Relaxed point defects in MoS2 (P63/mmc)

Each is one defect in a periodic cell, named by the atoms that it adds and removes. Nearby atoms may have rearranged, and its site needn't be the most stable one. Unless it was free, the lattice is the bulk crystal's, which may come from another functional.

One interstitial W atom (Mo18S36W, charge -2), loosely relaxed in HSE06:
55
Lattice="9.5191 0 0 4.7595 8.2438 0 0 0 12.4342" pbc="T T T"
W 3.146 1.827 0.46
S 1.54 0.9 1.626
S 4.775 0.927 1.639
S 3.184 3.689 1.628
S 7.933 0.937 1.683
S 6.324 3.658 1.665
S 9.542 3.664 1.678
S 4.769 6.411 1.678
S 7.938 6.438 1.681
S 11.099 6.411 1.675
Mo 6.342 1.834 3.21
Mo 9.493 1.837 3.231
Mo 4.751 4.584 3.209
Mo 7.922 4.575 3.18
Mo 11.09 4.595 3.236
Mo 6.33 7.311 3.227
Mo 9.521 7.309 3.233
Mo 12.681 7.324 3.194
Mo 3.16 1.817 3.315
S 7.915 0.899 4.742
S 6.353 3.673 4.73
S 9.496 3.678 4.737
S 4.733 6.413 4.74
S 7.928 6.394 4.733
S 11.124 6.426 4.75
S 1.55 0.901 4.758
S 4.778 0.901 4.753
S 3.165 3.685 4.752
S 3.18 1.831 7.66
S 9.498 1.846 7.684
S 6.385 1.851 7.68
S 4.804 4.589 7.684
S 7.944 4.579 7.722
S 11.076 4.591 7.684
S 6.348 7.293 7.682
S 9.526 7.288 7.68
S 12.698 7.326 7.715
Mo 1.565 0.899 9.166
Mo 4.805 0.893 9.16
Mo 7.94 0.927 9.237
Mo 3.181 3.705 9.164
Mo 6.358 3.661 9.241
Mo 9.535 3.656 9.244
Mo 4.778 6.406 9.235
Mo 7.939 6.424 9.24
Mo 11.104 6.406 9.229
S 3.187 1.831 10.681
S 6.322 1.814 10.76
S 9.552 1.809 10.765
S 4.743 4.56 10.758
S 7.94 4.582 10.776
S 11.138 4.567 10.759
S 12.695 7.323 10.767
S 6.346 7.357 10.76
S 9.53 7.353 10.755

One interstitial W atom (Mo18S36W, charge -3, atomic moments summing to 0.9 μB), loosely relaxed in HSE06:
55
Lattice="9.5191 0 0 4.7595 8.2438 0 0 0 12.4342" pbc="T T T"
W 3.153 1.829 0.464
S 1.492 0.882 1.565
S 4.825 0.909 1.593
S 3.189 3.723 1.602
S 7.934 0.942 1.694
S 6.334 3.664 1.673
S 9.533 3.667 1.677
S 4.773 6.413 1.692
S 7.936 6.428 1.677
S 11.095 6.41 1.696
Mo 3.158 1.82 3.248
Mo 6.344 1.847 3.226
Mo 9.495 1.855 3.244
Mo 4.766 4.581 3.223
Mo 7.924 4.577 3.197
Mo 11.077 4.582 3.246
Mo 6.351 7.304 3.244
Mo 9.501 7.305 3.249
Mo 12.682 7.326 3.197
S 1.575 0.915 4.742
S 4.751 0.914 4.739
S 3.166 3.661 4.738
S 6.354 3.673 4.747
S 4.738 6.417 4.747
S 7.917 0.901 4.75
S 9.494 3.676 4.753
S 7.925 6.392 4.75
S 11.118 6.424 4.752
S 3.181 1.831 7.661
S 9.493 1.847 7.681
S 6.386 1.853 7.681
S 4.806 4.589 7.686
S 7.946 4.579 7.723
S 11.074 4.591 7.686
S 6.348 7.29 7.678
S 9.526 7.285 7.68
S 12.697 7.326 7.715
Mo 1.56 0.894 9.158
Mo 4.806 0.889 9.156
Mo 7.94 0.926 9.238
Mo 3.179 3.708 9.16
Mo 6.363 3.663 9.243
Mo 9.533 3.655 9.245
Mo 4.777 6.407 9.235
Mo 7.938 6.423 9.241
Mo 11.103 6.405 9.23
S 3.179 1.824 10.705
S 6.319 1.814 10.759
S 9.556 1.805 10.766
S 4.742 4.558 10.757
S 7.942 4.582 10.778
S 11.139 4.564 10.76
S 12.695 7.323 10.769
S 6.347 7.361 10.76
S 9.527 7.355 10.757

One interstitial W atom (Mo18S36W, charge -4), loosely relaxed in HSE06:
55
Lattice="9.5191 0 0 4.7595 8.2438 0 0 0 12.4342" pbc="T T T"
W 3.146 1.814 0.476
S 1.468 0.855 1.536
S 4.846 0.885 1.555
S 3.188 3.749 1.556
S 7.929 0.95 1.709
S 6.344 3.664 1.664
S 9.531 3.662 1.673
S 4.778 6.399 1.706
S 7.936 6.423 1.675
S 11.101 6.407 1.706
Mo 3.168 1.83 3.204
Mo 6.338 1.872 3.247
Mo 4.787 4.559 3.243
Mo 7.929 4.578 3.205
Mo 11.074 4.571 3.248
Mo 12.685 7.323 3.202
Mo 9.5 1.865 3.256
Mo 6.362 7.292 3.255
Mo 9.495 7.296 3.251
S 1.602 0.924 4.728
S 4.738 0.918 4.73
S 3.168 3.647 4.73
S 7.919 0.899 4.755
S 6.365 3.678 4.767
S 9.499 3.677 4.76
S 4.74 6.412 4.753
S 7.931 6.391 4.759
S 11.122 6.42 4.75
S 3.178 1.834 7.662
S 6.383 1.858 7.682
S 9.488 1.851 7.679
S 4.806 4.591 7.688
S 7.944 4.582 7.725
S 11.069 4.594 7.686
S 6.343 7.291 7.674
S 9.523 7.285 7.68
S 12.691 7.327 7.715
Mo 1.555 0.894 9.152
Mo 4.802 0.888 9.152
Mo 7.937 0.927 9.238
Mo 3.175 3.713 9.156
Mo 6.365 3.668 9.245
Mo 9.532 3.657 9.247
Mo 4.772 6.412 9.235
Mo 7.934 6.428 9.241
Mo 11.098 6.407 9.23
S 3.17 1.827 10.733
S 6.313 1.816 10.757
S 9.558 1.806 10.767
S 4.738 4.562 10.755
S 7.943 4.588 10.778
S 11.138 4.563 10.763
S 12.69 7.326 10.772
S 6.346 7.37 10.763
S 9.521 7.361 10.759

One interstitial W atom (Mo18S36W, charge +4), relaxed in HSE06:
55
Lattice="9.5191 0 0 4.7595 8.2438 0 0 0 12.4342" pbc="T T T"
S 4.805 0.882 1.548
S 7.971 0.904 1.5
S 3.218 3.644 1.531
S 6.41 3.653 1.533
S 4.903 6.434 1.549
S 1.656 0.789 1.561
S 9.579 3.654 1.553
S 8.005 6.38 1.586
S 11.152 6.382 1.558
Mo 6.383 1.816 3.049
Mo 4.807 4.543 3.044
Mo 3.228 1.817 3.05
Mo 9.574 1.806 3.053
Mo 7.988 4.541 3.094
Mo 11.167 4.548 3.081
Mo 9.581 7.302 3.1
Mo 12.746 7.296 3.055
Mo 6.439 7.271 3.16
S 1.651 0.914 4.613
S 4.815 0.923 4.604
S 7.982 0.897 4.577
S 3.244 3.637 4.599
S 6.376 3.629 4.601
S 9.584 3.612 4.609
S 4.796 6.365 4.613
S 11.191 6.394 4.614
S 8.034 6.359 4.66
S 3.07 1.883 7.825
S 6.232 1.928 7.754
S 9.487 1.905 7.809
S 7.896 4.644 7.808
S 11.041 4.64 7.819
S 4.687 4.681 7.826
S 9.465 7.366 7.807
S 12.636 7.369 7.804
S 6.285 7.39 7.856
Mo 7.825 1.015 9.249
Mo 4.694 0.981 9.322
Mo 3.11 3.733 9.349
Mo 6.284 3.74 9.326
Mo 1.521 0.976 9.404
Mo 9.47 3.738 9.369
Mo 4.703 6.487 9.394
Mo 7.903 6.457 9.36
Mo 11.05 6.466 9.363
S 6.267 1.903 10.835
S 3.133 1.902 10.875
S 9.344 1.867 10.862
S 4.698 4.622 10.878
S 7.872 4.62 10.883
S 11.053 4.64 10.889
S 6.377 7.324 10.929
S 9.477 7.396 10.867
S 12.599 7.502 10.852
W 0.043 0.011 12.363

One interstitial W atom (Mo18S36W, charge +6), loosely relaxed in HSE06:
55
Lattice="9.5191 0 0 4.7595 8.2438 0 0 0 12.4342" pbc="T T T"
W 9.42 0.011 0.007
S 1.617 0.868 1.485
S 4.759 0.892 1.521
S 7.878 0.974 1.467
S 3.178 3.64 1.516
S 6.365 3.653 1.502
S 9.532 3.671 1.525
S 4.834 6.36 1.459
S 7.967 6.381 1.532
S 11.086 6.376 1.521
Mo 3.182 1.813 3.028
Mo 6.331 1.823 3.025
Mo 9.524 1.821 3.014
Mo 4.771 4.54 3.018
Mo 11.115 4.553 3.049
Mo 6.38 7.288 3.05
Mo 12.7 7.306 2.967
Mo 7.932 4.551 3.055
Mo 9.524 7.311 3.057
S 7.945 0.89 4.531
S 4.755 6.4 4.537
S 1.59 0.9 4.555
S 4.769 0.919 4.577
S 3.199 3.643 4.57
S 6.337 3.641 4.578
S 9.532 3.623 4.571
S 7.942 6.392 4.593
S 11.154 6.413 4.556
S 3.147 1.798 7.84
S 4.758 4.564 7.836
S 11.076 4.567 7.844
S 9.504 7.287 7.848
S 6.37 1.797 7.862
S 9.5 1.807 7.887
S 7.941 4.574 7.854
S 6.335 7.311 7.867
S 12.69 7.319 7.88
Mo 1.59 0.908 9.397
Mo 4.753 0.896 9.367
Mo 7.924 0.906 9.441
Mo 3.163 3.65 9.357
Mo 6.354 3.656 9.371
Mo 9.518 3.667 9.403
Mo 4.759 6.368 9.383
Mo 7.935 6.398 9.4
Mo 11.093 6.393 9.389
S 3.179 1.826 10.887
S 6.303 1.83 10.898
S 4.748 4.534 10.888
S 7.916 4.569 10.919
S 11.109 4.565 10.9
S 6.338 7.297 10.946
S 9.512 7.316 10.902
S 12.661 7.25 10.94
S 9.531 1.87 10.968

One interstitial W atom (Mo18S36W, charge +5, atomic moments summing to 2.8 μB), relaxed in HSE06:
55
Lattice="9.5191 0 0 4.7595 8.2438 0 0 0 12.4342" pbc="T T T"
S 4.777 0.94 1.646
S 3.184 3.702 1.645
S 6.376 3.704 1.637
S 1.575 0.927 1.67
S 7.973 0.934 1.671
S 9.538 3.705 1.674
S 7.957 6.443 1.678
S 11.12 6.444 1.679
S 4.779 6.474 1.677
Mo 3.2 1.872 3.161
Mo 6.344 1.874 3.163
Mo 9.531 1.882 3.223
Mo 4.774 4.59 3.164
Mo 7.942 4.607 3.202
Mo 11.123 4.608 3.203
Mo 6.374 7.346 3.228
Mo 12.69 7.349 3.228
Mo 9.533 7.363 3.205
S 1.626 0.967 4.708
S 4.779 0.979 4.7
S 7.93 0.968 4.71
S 3.21 3.69 4.699
S 6.346 3.689 4.699
S 9.538 3.71 4.728
S 4.778 6.422 4.714
S 7.961 6.443 4.732
S 11.118 6.445 4.734
S 3.16 1.835 7.687
S 6.317 1.837 7.689
S 9.5 1.858 7.706
S 4.74 4.571 7.692
S 7.932 4.591 7.721
S 11.068 4.59 7.721
S 6.348 7.311 7.71
S 9.499 7.301 7.72
S 12.652 7.313 7.712
Mo 1.589 0.931 9.192
Mo 4.745 0.917 9.214
Mo 7.904 0.934 9.193
Mo 3.155 3.671 9.217
Mo 6.337 3.673 9.218
Mo 4.747 6.398 9.198
Mo 9.504 3.69 9.256
Mo 7.934 6.406 9.257
Mo 11.078 6.408 9.259
S 3.158 1.836 10.74
S 6.321 1.838 10.742
S 9.499 1.806 10.743
S 4.74 4.575 10.746
S 6.306 7.345 10.75
S 7.903 4.576 10.783
S 11.095 4.578 10.775
S 9.501 7.34 10.773
S 12.703 7.353 10.751
W 9.52 0.021 12.427
